Relaxed structures from a DFT study of GaMe3 adsorbed on fluorinated α-Al2O3(0001), with 15.3 bridging F per nm²

They can include metastable forms and reference structures, such as a clean host or a free molecule. Learned potentials proposed many of the starting structures, and made any amorphous part.

A slab (Al42C3F42GaH9O42), relaxed in r2SCAN+rVV10 with the first 28 atoms held:
139
Lattice="12.5758 0 0 -6.2879 10.891 0 0 0 27" pbc="T T F"
F 10.91 0.639 5
F 1.387 1.123 5.001
F 3.873 1.349 5.001
F 6.419 2.195 5.001
F 9.472 2.679 5
F -0.618 2.905 5
F 1.928 3.751 5
F 4.981 4.235 5
F 7.466 4.461 5
F -2.563 5.307 5
F 0.489 5.791 5
F 2.975 6.017 5
F 5.521 6.863 5
F -4.002 7.347 5
F -1.516 7.573 5
F 1.03 8.419 5.001
F 4.082 8.903 5
F 6.568 9.129 5
F -3.462 9.975 5
F -0.409 10.459 5
F 2.077 10.684 5
Al 5.391 1.038 5.824
Al 0.899 2.593 5.824
Al 8.984 4.149 5.824
Al 4.492 5.705 5.824
Al 0.001 7.261 5.824
Al -4.49 8.817 5.824
Al 3.594 10.373 5.824
Al 2.696 0.518 6.153
Al 10.78 2.074 6.152
Al 6.289 3.631 6.153
Al 1.797 5.186 6.152
Al -2.694 6.742 6.152
Al 5.391 8.298 6.152
Al 0.899 9.854 6.153
O 4.28 0.076 7.066
O 6.779 0.556 7.066
O 9.605 0.924 7.066
O -0.212 1.632 7.066
O 2.287 2.112 7.066
O 5.114 2.48 7.066
O 7.873 3.188 7.066
O 10.371 3.667 7.066
O 0.621 4.036 7.066
O 3.382 4.743 7.066
O 5.88 5.224 7.066
O 8.706 5.591 7.066
O -1.11 6.3 7.065
O 1.389 6.78 7.066
O 4.215 7.147 7.065
O 6.975 7.856 7.065
O -3.103 8.336 7.065
O -0.276 8.704 7.066
O 2.483 9.412 7.066
O 4.981 9.892 7.066
O -4.768 10.259 7.066
Al 0.001 0 7.882
Al 8.085 1.556 7.882
Al 3.594 3.111 7.88
Al -0.899 4.668 7.88
Al 7.187 6.224 7.881
Al 2.696 7.78 7.881
Al -1.796 9.335 7.882
Al 5.391 1.037 8.426
Al 0.898 2.592 8.425
Al 8.983 4.149 8.426
Al 4.494 5.705 8.425
Al 0 7.262 8.425
Al -4.491 8.817 8.425
Al 3.594 10.373 8.426
O 8.362 0.112 9.243
O 11.188 0.483 9.243
O 1.112 0.96 9.24
O 3.871 1.669 9.24
O 6.697 2.038 9.243
O 9.197 2.517 9.243
O -0.62 3.225 9.244
O 2.206 3.594 9.239
O 4.704 4.074 9.244
O 7.463 4.78 9.243
O -2.286 5.149 9.24
O 0.214 5.628 9.239
O 2.972 6.336 9.24
O 5.8 6.706 9.24
O 8.299 7.184 9.24
O -1.52 7.893 9.24
O 1.308 8.26 9.244
O 3.807 8.741 9.241
O 6.565 9.448 9.241
O -3.184 9.817 9.24
O -0.683 10.296 9.243
Al 1.797 5.186 10.146
Al 2.695 0.517 10.161
Al 10.781 2.075 10.165
Al 6.288 3.631 10.165
Al -2.695 6.743 10.161
Al 5.392 8.298 10.162
Al 0.899 9.853 10.165
Al 0.001 0 10.478
Al 8.085 1.556 10.478
Al 3.593 3.11 10.477
Al -0.899 4.669 10.477
Al 7.187 6.224 10.477
Al 2.697 7.779 10.478
Al -1.796 9.335 10.478
F 7.057 0.4 11.312
F 9.601 1.244 11.312
F -0.483 1.469 11.312
F 2.559 1.955 11.301
F 5.106 2.8 11.314
F 7.598 3.024 11.312
F -1.924 3.514 11.314
F 0.622 4.358 11.311
F 3.102 4.582 11.31
F 6.156 5.07 11.312
F 8.703 5.909 11.309
F -1.382 6.142 11.301
F 1.666 6.619 11.31
F 4.214 7.462 11.302
F 6.703 7.693 11.309
F -2.826 8.181 11.309
F -0.281 9.02 11.312
F 2.209 9.245 11.314
F 5.259 9.736 11.309
F -4.772 10.576 11.309
F -2.281 10.805 11.309
H 1.436 2.658 13.644
H 4.069 6.124 13.637
H -0.244 6.681 13.665
H -0.819 5.023 13.943
H 3.154 2.983 13.955
H 2.926 7.447 13.954
Ga 1.755 5.15 14.194
C 2.135 3.227 14.26
C -0.101 5.78 14.264
C 3.229 6.442 14.257
H 2.01 2.878 15.29
H -0.346 6.041 15.299
H 3.599 6.509 15.285

A slab (Al42C3F42GaH9O42), relaxed in r2SCAN+rVV10 with the first 28 atoms held:
139
Lattice="12.5758 0 0 -6.2879 10.891 0 0 0 27" pbc="T T F"
F 10.91 0.639 5
F 1.387 1.123 5.001
F 3.873 1.349 5.001
F 6.419 2.195 5.001
F 9.472 2.679 5
F -0.618 2.905 5
F 1.928 3.751 5
F 4.981 4.235 5
F 7.466 4.461 5
F -2.563 5.307 5
F 0.489 5.791 5
F 2.975 6.017 5
F 5.521 6.863 5
F -4.002 7.347 5
F -1.516 7.573 5
F 1.03 8.419 5.001
F 4.082 8.903 5
F 6.568 9.129 5
F -3.462 9.975 5
F -0.409 10.459 5
F 2.077 10.684 5
Al 5.391 1.038 5.824
Al 0.899 2.593 5.824
Al 8.984 4.149 5.824
Al 4.492 5.705 5.824
Al 0.001 7.261 5.824
Al -4.49 8.817 5.824
Al 3.594 10.373 5.824
Al 2.696 0.518 6.153
Al 10.78 2.074 6.153
Al 6.289 3.631 6.153
Al 1.797 5.186 6.152
Al -2.694 6.742 6.152
Al 5.391 8.298 6.152
Al 0.899 9.854 6.153
O 4.28 0.076 7.066
O 6.779 0.556 7.066
O 9.605 0.924 7.066
O -0.212 1.632 7.067
O 2.286 2.112 7.066
O 5.114 2.48 7.066
O 7.873 3.188 7.066
O 10.372 3.667 7.066
O 0.621 4.035 7.066
O 3.382 4.743 7.066
O 5.88 5.224 7.066
O 8.707 5.591 7.066
O -1.11 6.3 7.066
O 1.389 6.779 7.066
O 4.215 7.147 7.066
O 6.975 7.855 7.065
O -3.103 8.335 7.065
O -0.276 8.703 7.066
O 2.483 9.412 7.066
O 4.981 9.892 7.066
O -4.768 10.259 7.066
Al 0.001 -0.001 7.882
Al 8.086 1.556 7.883
Al 3.595 3.111 7.88
Al -0.898 4.668 7.881
Al 7.187 6.224 7.882
Al 2.696 7.78 7.882
Al -1.796 9.335 7.881
Al 5.391 1.037 8.426
Al 0.898 2.591 8.425
Al 8.983 4.149 8.426
Al 4.494 5.705 8.425
Al 0.001 7.262 8.425
Al -4.491 8.817 8.425
Al 3.594 10.373 8.427
O 8.362 0.112 9.244
O 11.188 0.483 9.244
O 1.111 0.96 9.241
O 3.871 1.668 9.24
O 6.697 2.038 9.244
O 9.197 2.517 9.244
O -0.619 3.225 9.247
O 2.205 3.594 9.24
O 4.705 4.073 9.243
O 7.463 4.78 9.243
O -2.286 5.149 9.241
O 0.214 5.627 9.241
O 2.974 6.336 9.24
O 5.799 6.705 9.242
O 8.298 7.184 9.241
O -1.52 7.893 9.24
O 1.308 8.261 9.243
O 3.807 8.741 9.243
O 6.565 9.447 9.242
O -3.184 9.817 9.241
O -0.683 10.296 9.243
Al 1.799 5.187 10.147
Al 2.695 0.517 10.162
Al 10.78 2.074 10.165
Al 6.288 3.63 10.165
Al -2.695 6.744 10.161
Al 5.391 8.297 10.164
Al 0.899 9.853 10.165
Al 0.001 -0.001 10.478
Al 8.085 1.556 10.479
Al 3.594 3.109 10.475
Al -0.9 4.67 10.479
Al 7.187 6.223 10.479
Al 2.696 7.779 10.48
Al -1.796 9.336 10.478
F 7.057 0.4 11.313
F 9.6 1.244 11.313
F -0.484 1.468 11.314
F 2.561 1.955 11.3
F 5.106 2.8 11.313
F 7.598 3.024 11.313
F -1.924 3.513 11.315
F 0.621 4.359 11.319
F 3.102 4.578 11.31
F 6.157 5.069 11.313
F 8.704 5.909 11.31
F -1.38 6.144 11.3
F 1.66 6.619 11.303
F 4.211 7.462 11.309
F 6.702 7.692 11.311
F -2.826 8.181 11.309
F -0.282 9.02 11.312
F 2.208 9.245 11.315
F 5.259 9.735 11.311
F -4.772 10.576 11.31
F -2.282 10.805 11.309
H 1.238 2.33 13.618
H 3.608 5.979 13.614
H -1.176 4.586 13.831
H -0.728 6.305 13.883
H 2.919 2.758 13.992
H 2.387 7.21 14.009
Ga 1.377 4.834 14.194
C 1.877 2.938 14.261
C -0.522 5.321 14.304
C 2.765 6.219 14.264
H 1.734 2.58 15.286
H 3.154 6.268 15.287
H -0.799 5.357 15.363

A slab (Al42C3F42GaH9O42), relaxed in r2SCAN+rVV10 with the first 28 atoms held:
139
Lattice="12.5758 0 0 -6.2879 10.891 0 0 0 27" pbc="T T F"
F 10.91 0.639 5
F 1.387 1.123 5.001
F 3.873 1.349 5.001
F 6.419 2.195 5.001
F 9.472 2.679 5
F -0.618 2.905 5
F 1.928 3.751 5
F 4.981 4.235 5
F 7.466 4.461 5
F -2.563 5.307 5
F 0.489 5.791 5
F 2.975 6.017 5
F 5.521 6.863 5
F -4.002 7.347 5
F -1.516 7.573 5
F 1.03 8.419 5.001
F 4.082 8.903 5
F 6.568 9.129 5
F -3.462 9.975 5
F -0.409 10.459 5
F 2.077 10.684 5
Al 5.391 1.038 5.824
Al 0.899 2.593 5.824
Al 8.984 4.149 5.824
Al 4.492 5.705 5.824
Al 0.001 7.261 5.824
Al -4.49 8.817 5.824
Al 3.594 10.373 5.824
Al 2.696 0.519 6.153
Al 10.78 2.075 6.152
Al 6.289 3.631 6.153
Al 1.797 5.186 6.152
Al -2.694 6.742 6.152
Al 5.391 8.298 6.152
Al 0.899 9.854 6.153
O 4.28 0.076 7.066
O 6.779 0.556 7.066
O 9.605 0.924 7.066
O -0.212 1.632 7.066
O 2.287 2.112 7.066
O 5.114 2.48 7.066
O 7.873 3.188 7.066
O 10.372 3.668 7.066
O 0.622 4.036 7.066
O 3.382 4.743 7.066
O 5.88 5.223 7.065
O 8.707 5.592 7.066
O -1.11 6.3 7.066
O 1.388 6.779 7.065
O 4.215 7.147 7.065
O 6.975 7.856 7.066
O -3.103 8.335 7.066
O -0.276 8.703 7.066
O 2.483 9.412 7.065
O 4.982 9.892 7.066
O -4.768 10.259 7.067
Al 0 0.001 7.881
Al 8.085 1.557 7.882
Al 3.594 3.111 7.882
Al -0.897 4.668 7.881
Al 7.187 6.223 7.881
Al 2.696 7.779 7.879
Al -1.796 9.335 7.882
Al 5.392 1.037 8.426
Al 0.9 2.594 8.426
Al 8.984 4.15 8.426
Al 4.492 5.703 8.425
Al 0.001 7.26 8.426
Al -4.49 8.817 8.426
Al 3.594 10.373 8.425
O 8.362 0.112 9.241
O 11.19 0.48 9.243
O 1.113 0.961 9.241
O 3.871 1.669 9.242
O 6.698 2.038 9.243
O 9.197 2.518 9.24
O -0.62 3.224 9.242
O 2.206 3.594 9.242
O 4.706 4.072 9.242
O 7.464 4.78 9.242
O -2.285 5.15 9.243
O 0.215 5.628 9.242
O 2.971 6.335 9.239
O 5.8 6.704 9.238
O 8.299 7.185 9.243
O -1.519 7.892 9.243
O 1.308 8.262 9.242
O 3.808 8.741 9.239
O 6.563 9.447 9.246
O -3.182 9.817 9.24
O -0.683 10.296 9.242
Al 2.698 0.518 10.162
Al 10.781 2.075 10.16
Al 6.289 3.63 10.165
Al 1.798 5.185 10.164
Al -2.693 6.742 10.164
Al 5.39 8.293 10.153
Al 0.901 9.854 10.163
Al 0.004 0.001 10.478
Al 8.086 1.556 10.478
Al 3.594 3.111 10.478
Al -0.897 4.667 10.478
Al 7.188 6.224 10.477
Al 2.695 7.777 10.474
Al -1.794 9.335 10.478
F 7.06 0.399 11.312
F 9.605 1.238 11.299
F -0.484 1.466 11.313
F 2.564 1.955 11.31
F 5.11 2.798 11.311
F 7.602 3.025 11.311
F -1.926 3.511 11.311
F 0.617 4.353 11.311
F 3.109 4.581 11.31
F 6.158 5.07 11.311
F 8.702 5.911 11.312
F -1.383 6.136 11.312
F 1.667 6.624 11.311
F 4.215 7.46 11.294
F 6.698 7.694 11.31
F -2.824 8.181 11.312
F -0.278 9.021 11.311
F 2.216 9.246 11.311
F 5.251 9.737 11.32
F -4.768 10.57 11.3
F -2.279 10.805 11.309
H 2.433 10.797 13.618
H -5.343 9.513 13.745
H 0.487 0.337 13.837
H 4.939 7.159 13.875
H 3.222 7.608 13.924
H 9.916 1.176 13.958
C 9.571 0.183 14.244
Ga 4.699 9.719 14.183
C 4.208 7.824 14.338
C 6.59 10.236 14.251
H 9.202 0.24 15.273
H -5.674 10.263 15.301
H 4.17 7.574 15.403

A slab (Al42C3F42GaH9O42), relaxed in r2SCAN+rVV10 with the first 28 atoms held:
139
Lattice="12.5758 0 0 -6.2879 10.891 0 0 0 27" pbc="T T F"
F 10.91 0.639 5
F 1.387 1.123 5.001
F 3.873 1.349 5.001
F 6.419 2.195 5.001
F 9.472 2.679 5
F -0.618 2.905 5
F 1.928 3.751 5
F 4.981 4.235 5
F 7.466 4.461 5
F -2.563 5.307 5
F 0.489 5.791 5
F 2.975 6.017 5
F 5.521 6.863 5
F -4.002 7.347 5
F -1.516 7.573 5
F 1.03 8.419 5.001
F 4.082 8.903 5
F 6.568 9.129 5
F -3.462 9.975 5
F -0.409 10.459 5
F 2.077 10.684 5
Al 5.391 1.038 5.824
Al 0.899 2.593 5.824
Al 8.984 4.149 5.824
Al 4.492 5.705 5.824
Al 0.001 7.261 5.824
Al -4.49 8.817 5.824
Al 3.594 10.373 5.824
Al 2.696 0.519 6.153
Al 10.78 2.074 6.153
Al 6.289 3.631 6.153
Al 1.797 5.186 6.152
Al -2.694 6.742 6.152
Al 5.391 8.298 6.152
Al 0.899 9.854 6.153
O 4.28 0.076 7.066
O 6.778 0.556 7.066
O 9.605 0.924 7.066
O -0.212 1.632 7.066
O 2.287 2.113 7.067
O 5.114 2.48 7.066
O 7.873 3.188 7.066
O 10.371 3.668 7.066
O 0.622 4.036 7.066
O 3.381 4.743 7.066
O 5.88 5.223 7.066
O 8.707 5.591 7.065
O -1.11 6.3 7.065
O 1.388 6.779 7.065
O 4.215 7.147 7.065
O 6.975 7.855 7.065
O -3.103 8.335 7.066
O -0.277 8.704 7.066
O 2.483 9.412 7.066
O 4.982 9.891 7.066
O -4.768 10.259 7.066
Al 0.001 0 7.882
Al 8.085 1.556 7.882
Al 3.595 3.112 7.881
Al -0.898 4.668 7.88
Al 7.188 6.223 7.881
Al 2.696 7.78 7.879
Al -1.796 9.335 7.882
Al 5.391 1.037 8.426
Al 0.899 2.593 8.426
Al 8.984 4.149 8.426
Al 4.494 5.705 8.425
Al -0.001 7.263 8.424
Al -4.491 8.816 8.426
Al 3.594 10.373 8.426
O 8.361 0.113 9.242
O 11.188 0.482 9.242
O 1.112 0.96 9.24
O 3.87 1.669 9.24
O 6.696 2.038 9.242
O 9.197 2.517 9.242
O -0.621 3.224 9.243
O 2.206 3.597 9.245
O 4.703 4.073 9.244
O 7.464 4.78 9.239
O -2.286 5.15 9.242
O 0.212 5.629 9.238
O 2.973 6.335 9.239
O 5.799 6.707 9.24
O 8.299 7.184 9.242
O -1.52 7.892 9.242
O 1.308 8.263 9.239
O 3.807 8.74 9.241
O 6.565 9.447 9.242
O -3.184 9.817 9.241
O -0.684 10.296 9.242
Al 2.695 0.517 10.161
Al 10.78 2.074 10.164
Al 6.288 3.63 10.162
Al 1.793 5.189 10.151
Al -2.694 6.742 10.164
Al 5.39 8.297 10.162
Al 0.898 9.854 10.164
Al 0.001 -0.001 10.478
Al 8.085 1.556 10.478
Al 3.593 3.109 10.478
Al -0.899 4.667 10.477
Al 7.187 6.223 10.477
Al 2.695 7.782 10.473
Al -1.796 9.335 10.478
F 7.056 0.401 11.31
F 9.6 1.242 11.311
F -0.484 1.468 11.311
F 2.557 1.956 11.299
F 5.106 2.8 11.314
F 7.598 3.025 11.311
F -1.925 3.512 11.312
F 0.62 4.356 11.309
F 3.108 4.585 11.323
F 6.154 5.067 11.3
F 8.702 5.908 11.31
F -1.382 6.136 11.31
F 1.661 6.623 11.294
F 4.207 7.463 11.31
F 6.698 7.69 11.311
F -2.825 8.18 11.31
F -0.281 9.021 11.31
F 2.209 9.248 11.31
F 5.258 9.734 11.31
F -4.772 10.575 11.309
F -2.282 10.806 11.309
H 5.223 6.364 13.615
H 1.631 2.954 13.682
H 0.824 6.163 13.841
H 3.313 2.434 13.915
H 5.664 4.668 13.909
H 2.109 7.382 13.953
Ga 3.112 5.005 14.179
C 5.013 5.484 14.225
C 2.543 3.129 14.255
C 1.761 6.422 14.336
H 2.319 2.88 15.297
H 5.277 5.74 15.256
H 1.538 6.56 15.399

The free adsorbate (C3GaH9), relaxed in r2SCAN+rVV10:
13
C3GaH9
Ga 0 0 -0.001
C -1.858 0.624 0.003
H -2.043 1.26 -0.867
H -2.043 1.244 0.884
H -2.584 -0.189 -0.005
C 0.389 -1.921 -0.004
H -0.051 -2.393 0.879
H 1.455 -2.143 -0.017
H -0.074 -2.398 -0.872
C 1.47 1.297 0
H 2.107 1.142 -0.875
H 1.128 2.332 -0.002
H 2.104 1.144 0.876
